Relaxed surfaces of ScSi7Ru8 (Pm-3m)

Miller indices refer to the conventional cell with roughly a = 5.9 Å. A slab's termination, or an adsorbate's site, needn't be the most stable one. Unless it was free, the lattice is the bulk crystal's, which may come from another functional.

A (110) slab (24 Ru, 3 Sc and 21 Si atoms), relaxed in r2SCAN with the first 24 atoms held:
48
Lattice="5.8788 0 0 0 8.3139 0 0 0 25.3482" pbc="T T F"
Si 2.939 2.114 6.224
Si 2.939 6.2 6.224
Ru 1.539 0 6.254
Ru 4.34 0 6.254
Si 0 2.03 6.292
Ru 1.453 4.157 6.347
Ru 4.426 4.157 6.347
Si 0 6.284 6.292
Sc 0 0 8.315
Si 2.939 0 8.262
Si 0 4.157 8.294
Si 2.939 4.157 8.269
Ru 1.516 2.141 8.378
Ru 4.363 2.141 8.378
Ru 1.516 6.173 8.378
Ru 4.363 6.173 8.378
Si 0 2.078 10.413
Si 2.939 2.078 10.413
Ru 1.509 4.157 10.357
Ru 4.37 4.157 10.357
Si 0 6.235 10.413
Si 2.939 6.235 10.413
Ru 1.509 0 10.469
Ru 4.37 0 10.469
Si 0 0 12.491
Si 2.939 0 12.507
Ru 1.511 2.007 12.479
Ru 4.368 2.007 12.479
Sc 0 4.157 12.477
Si 2.939 4.157 12.466
Ru 1.511 6.307 12.479
Ru 4.368 6.307 12.479
Ru 1.485 0 14.514
Ru 4.394 0 14.514
Ru 1.527 4.157 14.534
Ru 4.352 4.157 14.534
Si 0 2.083 14.62
Si 2.939 2.081 14.562
Si 0 6.231 14.62
Si 2.939 6.233 14.562
Ru 1.513 2.165 16.52
Ru 4.365 2.165 16.52
Ru 1.513 6.149 16.52
Ru 4.365 6.149 16.52
Si 0 4.157 16.586
Si 2.939 0 16.656
Si 2.939 4.157 16.666
Sc 0 0 16.941

A (110) slab with C added as an adsorbate (1 C, 48 Ru, 6 Sc and 42 Si atoms), relaxed in r2SCAN with the first 48 atoms held:
97
Lattice="5.8788 8.3139 0 -5.8788 8.3139 0 0 0 25.3482" pbc="T T F"
Si -2.939 6.2 6.224
Si 2.939 6.2 6.224
Si -2.939 10.428 6.224
Si 2.939 10.428 6.224
Si 0 2.03 6.292
Ru -1.453 4.157 6.347
Ru 1.453 4.157 6.347
Si 0 6.284 6.292
Ru -4.34 8.314 6.254
Ru -1.539 8.314 6.254
Ru 1.539 8.314 6.254
Ru 4.34 8.314 6.254
Si 0 10.343 6.292
Ru -1.453 12.471 6.347
Ru 1.453 12.471 6.347
Si 0 14.598 6.292
Sc 0 0 8.315
Si -2.939 4.157 8.269
Si 0 4.157 8.294
Si 2.939 4.157 8.269
Si -2.939 8.314 8.262
Sc 0 8.314 8.315
Si 2.939 8.314 8.262
Si 0 12.471 8.294
Ru -4.363 6.173 8.378
Ru -1.516 6.173 8.378
Ru 1.516 6.173 8.378
Ru 4.363 6.173 8.378
Ru -4.363 10.455 8.378
Ru -1.516 10.455 8.378
Ru 1.516 10.455 8.378
Ru 4.363 10.455 8.378
Si 0 2.078 10.413
Ru -1.509 4.157 10.357
Ru 1.509 4.157 10.357
Si -2.939 6.235 10.413
Si 0 6.235 10.413
Si 2.939 6.235 10.413
Si -2.939 10.392 10.413
Si 0 10.392 10.413
Si 2.939 10.392 10.413
Ru -1.509 12.471 10.357
Ru 1.509 12.471 10.357
Si 0 14.549 10.413
Ru -4.37 8.314 10.469
Ru -1.509 8.314 10.469
Ru 1.509 8.314 10.469
Ru 4.37 8.314 10.469
Sc 0 4.143 12.472
Si -2.94 4.159 12.461
Si 2.941 4.159 12.461
Ru -4.373 6.313 12.47
Ru -1.507 6.3 12.456
Ru 1.507 6.3 12.456
Ru 4.373 6.313 12.47
Si -2.942 8.305 12.519
Si 0 8.308 12.489
Si 2.942 8.305 12.519
Ru -4.375 10.288 12.507
Ru -1.515 10.332 12.493
Ru 1.515 10.332 12.493
Ru 4.375 10.288 12.507
Sc 0 12.477 12.49
Si 0 16.614 12.504
Ru -1.527 4.159 14.518
Ru 1.528 4.16 14.518
Si -2.9 6.236 14.516
Si 2.9 6.236 14.516
Ru -1.481 8.298 14.505
Ru 1.482 8.298 14.505
Si -2.94 10.397 14.549
Si 2.94 10.397 14.549
Si 0 2.085 14.634
Si 0 6.223 14.615
Ru -4.393 8.256 14.574
Ru 4.394 8.256 14.574
Si 0 10.367 14.613
Ru -1.531 12.545 14.573
Ru 1.532 12.544 14.572
Si 0 14.555 14.612
Ru -1.538 2.191 16.505
Ru 1.539 2.191 16.505
Si 0 4.149 16.539
Ru -1.558 6.133 16.514
Ru 1.559 6.132 16.514
Ru -1.532 10.449 16.491
Ru 1.532 10.449 16.491
Si 0 12.312 16.535
Si -2.941 8.303 16.668
Si 2.942 8.303 16.668
Si -2.905 12.461 16.711
Si 2.906 12.461 16.711
Ru -1.415 14.432 16.686
Ru 1.416 14.432 16.686
Sc 0 8.284 16.958
Sc 0.001 0.171 17.098
C 0.001 14.609 17.877

A (110) slab with C added as an adsorbate (1 C, 48 Ru, 6 Sc and 42 Si atoms), relaxed in r2SCAN with the first 48 atoms held:
97
Lattice="5.8788 8.3139 0 -5.8788 8.3139 0 0 0 25.3482" pbc="T T F"
Sc 0 0 5.906
Sc 0 8.314 5.906
Si -2.939 4.157 6.169
Si 0 4.157 6.248
Si 2.939 4.157 6.169
Si -2.939 8.314 6.188
Si 2.939 8.314 6.188
Si 0 12.471 6.248
Ru -1.514 2.162 6.319
Ru 1.514 2.162 6.319
Ru -1.514 6.152 6.319
Ru 1.514 6.152 6.319
Ru -1.514 10.476 6.319
Ru 1.514 10.476 6.319
Ru -1.514 14.466 6.319
Ru 1.514 14.466 6.319
Si 0 2.083 8.219
Si 0 6.231 8.219
Si 0 10.397 8.219
Si 0 14.545 8.219
Ru -1.526 4.157 8.298
Ru 1.526 4.157 8.298
Si -2.939 6.234 8.279
Si 2.939 6.234 8.279
Ru -4.394 8.314 8.336
Ru -1.485 8.314 8.336
Ru 1.485 8.314 8.336
Ru 4.394 8.314 8.336
Si -2.939 10.394 8.279
Si 2.939 10.394 8.279
Ru -1.526 12.471 8.298
Ru 1.526 12.471 8.298
Si 0 0 10.357
Si -2.939 4.157 10.357
Sc 0 4.157 10.357
Si 2.939 4.157 10.357
Ru -4.37 6.291 10.357
Ru -1.509 6.291 10.357
Ru 1.509 6.291 10.357
Ru 4.37 6.291 10.357
Si -2.939 8.314 10.357
Si 0 8.314 10.357
Si 2.939 8.314 10.357
Ru -4.37 10.337 10.357
Ru -1.509 10.337 10.357
Ru 1.509 10.337 10.357
Ru 4.37 10.337 10.357
Sc 0 12.471 10.357
Si -2.941 6.234 12.397
Si 0.002 6.237 12.424
Si 2.945 6.238 12.408
Ru -4.369 8.317 12.359
Ru -1.508 8.319 12.352
Ru 1.52 8.317 12.365
Ru 4.371 8.327 12.37
Si -2.938 10.39 12.401
Si -0.001 10.389 12.423
Si 2.945 10.388 12.425
Si -0.005 14.551 12.427
Si -0.001 2.083 12.451
Ru -1.519 4.132 12.505
Ru 1.508 4.155 12.501
Ru -1.519 12.468 12.481
Ru 1.509 12.46 12.501
Ru -4.357 6.181 14.447
Ru -1.513 6.192 14.422
Ru -1.505 10.45 14.444
Ru -1.513 14.481 14.448
Ru -1.496 2.147 14.512
Si 0.024 4.172 14.548
Ru 1.524 6.178 14.461
Sc -5.865 8.306 14.518
Sc 0.004 8.314 14.513
Ru -4.342 10.445 14.467
Ru 1.531 10.444 14.479
Si -0.012 12.471 14.523
Si -2.923 8.31 14.559
Si 2.928 8.302 14.591
Si -2.932 12.466 14.564
Si 2.922 12.485 14.578
Ru 1.48 4.153 16.492
Ru -1.463 4.265 16.47
Si -0.025 6.261 16.521
Ru -1.454 12.452 16.482
Ru 1.401 12.494 16.482
Si -0.009 14.621 16.548
Si -2.94 6.182 16.61
Si 2.968 6.21 16.596
Ru 4.352 8.229 16.565
Ru -4.287 8.286 16.576
Ru -1.524 8.323 16.578
Ru 1.509 8.297 16.593
Si -0.058 10.337 16.565
Si -2.891 10.423 16.634
Si 0.309 2.006 16.655
Si 2.579 10.422 16.761
C 4.383 10.427 16.754

A (110) slab with O added as an adsorbate (1 O, 48 Ru, 6 Sc and 42 Si atoms), relaxed in r2SCAN with the first 48 atoms held:
97
Lattice="5.8788 8.3139 0 -5.8788 8.3139 0 0 0 25.3482" pbc="T T F"
Si -2.939 6.2 6.224
Si 2.939 6.2 6.224
Si -2.939 10.428 6.224
Si 2.939 10.428 6.224
Si 0 2.03 6.292
Ru -1.453 4.157 6.347
Ru 1.453 4.157 6.347
Si 0 6.284 6.292
Ru -4.34 8.314 6.254
Ru -1.539 8.314 6.254
Ru 1.539 8.314 6.254
Ru 4.34 8.314 6.254
Si 0 10.343 6.292
Ru -1.453 12.471 6.347
Ru 1.453 12.471 6.347
Si 0 14.598 6.292
Sc 0 0 8.315
Si -2.939 4.157 8.269
Si 0 4.157 8.294
Si 2.939 4.157 8.269
Si -2.939 8.314 8.262
Sc 0 8.314 8.315
Si 2.939 8.314 8.262
Si 0 12.471 8.294
Ru -4.363 6.173 8.378
Ru -1.516 6.173 8.378
Ru 1.516 6.173 8.378
Ru 4.363 6.173 8.378
Ru -4.363 10.455 8.378
Ru -1.516 10.455 8.378
Ru 1.516 10.455 8.378
Ru 4.363 10.455 8.378
Si 0 2.078 10.413
Ru -1.509 4.157 10.357
Ru 1.509 4.157 10.357
Si -2.939 6.235 10.413
Si 0 6.235 10.413
Si 2.939 6.235 10.413
Si -2.939 10.392 10.413
Si 0 10.392 10.413
Si 2.939 10.392 10.413
Ru -1.509 12.471 10.357
Ru 1.509 12.471 10.357
Si 0 14.549 10.413
Ru -4.37 8.314 10.469
Ru -1.509 8.314 10.469
Ru 1.509 8.314 10.469
Ru 4.37 8.314 10.469
Sc -0.001 4.156 12.474
Si 2.938 4.16 12.466
Ru -4.407 6.334 12.499
Ru -1.55 6.286 12.469
Ru 1.478 6.325 12.478
Ru 4.339 6.297 12.48
Si -2.942 8.315 12.521
Si -0.005 8.314 12.484
Si 2.942 8.314 12.514
Si 5.875 8.316 12.496
Ru -4.403 10.297 12.499
Ru -1.547 10.341 12.468
Ru 1.482 10.303 12.482
Ru 4.342 10.331 12.473
Sc -0.001 12.472 12.476
Si 2.935 12.469 12.462
Ru -1.504 4.155 14.533
Ru 1.553 4.172 14.508
Ru -1.41 8.315 14.464
Ru 1.548 8.31 14.541
Ru 4.454 8.32 14.499
Ru -1.5 12.467 14.547
Ru 1.549 12.459 14.523
Si -0.001 2.075 14.622
Si -2.952 6.224 14.564
Si 0.007 6.235 14.606
Si 2.943 6.236 14.565
Ru -4.321 8.311 14.59
Si -2.944 10.394 14.563
Si 0.003 10.394 14.614
Si 2.943 10.386 14.567
Si -0.002 14.539 14.629
Ru -1.528 2.174 16.523
Ru 1.473 2.28 16.516
Ru 1.494 6.131 16.525
Ru -1.529 6.183 16.485
Ru 4.348 6.165 16.519
Ru -1.547 10.434 16.508
Ru 1.496 10.487 16.526
Ru 1.482 14.403 16.524
Si -2.934 4.151 16.633
Si -0.054 4.193 16.592
Si -0.032 12.453 16.577
Si 2.948 8.316 16.658
Si -2.901 12.492 16.66
Si -2.962 8.332 16.796
Sc -0.001 8.314 16.937
Sc 0 0.007 17.052
O -4.129 7.865 17.937

A (110) slab with O added as an adsorbate (1 O, 48 Ru, 6 Sc and 42 Si atoms), relaxed in r2SCAN with the first 48 atoms held:
97
Lattice="5.8788 8.3139 0 -5.8788 8.3139 0 0 0 25.3482" pbc="T T F"
Si -2.939 6.2 6.224
Si 2.939 6.2 6.224
Si -2.939 10.428 6.224
Si 2.939 10.428 6.224
Si 0 2.03 6.292
Ru -1.453 4.157 6.347
Ru 1.453 4.157 6.347
Si 0 6.284 6.292
Ru -4.34 8.314 6.254
Ru -1.539 8.314 6.254
Ru 1.539 8.314 6.254
Ru 4.34 8.314 6.254
Si 0 10.343 6.292
Ru -1.453 12.471 6.347
Ru 1.453 12.471 6.347
Si 0 14.598 6.292
Sc 0 0 8.315
Si -2.939 4.157 8.269
Si 0 4.157 8.294
Si 2.939 4.157 8.269
Si -2.939 8.314 8.262
Sc 0 8.314 8.315
Si 2.939 8.314 8.262
Si 0 12.471 8.294
Ru -4.363 6.173 8.378
Ru -1.516 6.173 8.378
Ru 1.516 6.173 8.378
Ru 4.363 6.173 8.378
Ru -4.363 10.455 8.378
Ru -1.516 10.455 8.378
Ru 1.516 10.455 8.378
Ru 4.363 10.455 8.378
Si 0 2.078 10.413
Ru -1.509 4.157 10.357
Ru 1.509 4.157 10.357
Si -2.939 6.235 10.413
Si 0 6.235 10.413
Si 2.939 6.235 10.413
Si -2.939 10.392 10.413
Si 0 10.392 10.413
Si 2.939 10.392 10.413
Ru -1.509 12.471 10.357
Ru 1.509 12.471 10.357
Si 0 14.549 10.413
Ru -4.37 8.314 10.469
Ru -1.509 8.314 10.469
Ru 1.509 8.314 10.469
Ru 4.37 8.314 10.469
Si -2.941 4.158 12.462
Sc 0 4.157 12.48
Si 2.941 4.158 12.462
Ru -4.362 6.303 12.461
Ru -1.502 6.316 12.484
Ru 1.502 6.316 12.484
Ru 4.362 6.303 12.461
Si -2.937 8.309 12.521
Si 0 8.312 12.501
Si 2.937 8.309 12.521
Ru -4.368 10.32 12.489
Ru -1.506 10.305 12.491
Ru 1.506 10.305 12.49
Ru 4.368 10.32 12.489
Sc 0 12.469 12.473
Si 0 16.617 12.49
Ru -1.535 4.18 14.544
Ru 1.534 4.18 14.544
Ru -4.395 8.287 14.513
Ru 4.394 8.287 14.513
Si -2.937 10.395 14.55
Si 2.936 10.395 14.55
Ru -1.526 12.484 14.514
Ru 1.526 12.484 14.514
Si 0 2.058 14.61
Si -2.923 6.241 14.566
Si 0 6.226 14.602
Si 2.923 6.241 14.566
Ru -1.479 8.302 14.553
Ru 1.479 8.302 14.552
Si 0 10.415 14.638
Si 0 14.535 14.625
Si 0 3.997 16.528
Ru -4.316 6.118 16.517
Ru 4.316 6.118 16.517
Ru -4.35 10.432 16.497
Ru 4.349 10.432 16.497
Ru -1.549 10.539 16.514
Ru 1.548 10.538 16.514
Si 0 12.476 16.543
Ru -1.411 6.097 16.604
Ru 1.411 6.099 16.604
Si -2.867 4.16 16.691
Si 2.866 4.161 16.691
Si -2.937 8.306 16.655
Si 2.937 8.305 16.655
Sc 0 16.585 16.968
Sc 0 8.445 17.074
O 0 6.745 17.977
